Relaxed crystal structures

K4VI6 (Im-3m), relaxed in r2SCAN+rVV10:
{"group": "Im-3m", "cell": {"a": 9.825}, "sites": [["K", "8c", 0.25, 0.25, 0.25], ["V", "2a", 0, 0, 0], ["I", "12e", 0.2952, 0, 0]]}

KIF4 (I4/mcm), relaxed in r2SCAN+rVV10:
{"group": "I4/mcm", "cell": {"a": 6.263, "c": 11.251}, "sites": [["K", "4a", 0, 0, 0.25], ["I", "4d", 0, 0.5, 0], ["F", "16l", 0.161, 0.661, 0.1298]]}

KPdI3 (P2/m), relaxed in r2SCAN+rVV10:
{"group": "P2/m", "cell": {"a": 11.668, "b": 4.535, "c": 8.565, "beta": 115.32}, "sites": [["K", "1e", 0.5, 0.5, 0], ["K", "1f", 0, 0.5, 0.5], ["Pd", "2m", 0.1641, 0, -0.0045], ["I", "2m", 0.076, 0, 0.2293], ["I", "2m", 0.395, 0, 0.2393], ["I", "2m", 0.7581, 0, 0.2491]]}

NaPdI3 (P2/m), relaxed in r2SCAN+rVV10:
{"group": "P2/m", "cell": {"a": 11.394, "b": 4.311, "c": 8.796, "beta": 116.95}, "sites": [["Na", "1e", 0.5, 0.5, 0], ["Na", "1f", 0, 0.5, 0.5], ["Pd", "2m", 0.1588, 0, -0.0249], ["I", "2m", 0.096, 0, 0.2256], ["I", "2m", 0.4086, 0, 0.193], ["I", "2m", 0.7877, 0, 0.2849]]}

KPdI3 (Cmmm), relaxed in r2SCAN+rVV10:
{"group": "Cmmm", "cell": {"a": 11.987, "b": 15.011, "c": 4.798}, "sites": [["K", "4j", 0, 0.3084, 0.5], ["Pd", "4g", 0.1616, 0, 0], ["I", "4i", 0, 0.119, 0], ["I", "8p", 0.3102, 0.1255, 0]]}

KPdI4 (Pmmm), relaxed in r2SCAN+rVV10:
{"group": "Pmmm", "cell": {"a": 8.085, "b": 6.946, "c": 4.588}, "sites": [["Pd", "1a", 0, 0, 0], ["K", "1d", 0.5, 0, 0.5], ["I", "4y", 0.2407, 0.2505, 0]]}

KPdI3 (P2/m), relaxed in r2SCAN:
{"group": "P2/m", "cell": {"a": 11.768, "b": 4.732, "c": 8.754, "beta": 114.74}, "sites": [["K", "1e", 0.5, 0.5, 0], ["K", "1f", 0, 0.5, 0.5], ["Pd", "2m", 0.1613, 0, -0.0099], ["I", "2m", 0.0766, 0, 0.2238], ["I", "2m", 0.3913, 0, 0.221], ["I", "2m", 0.7652, 0, 0.2542]]}
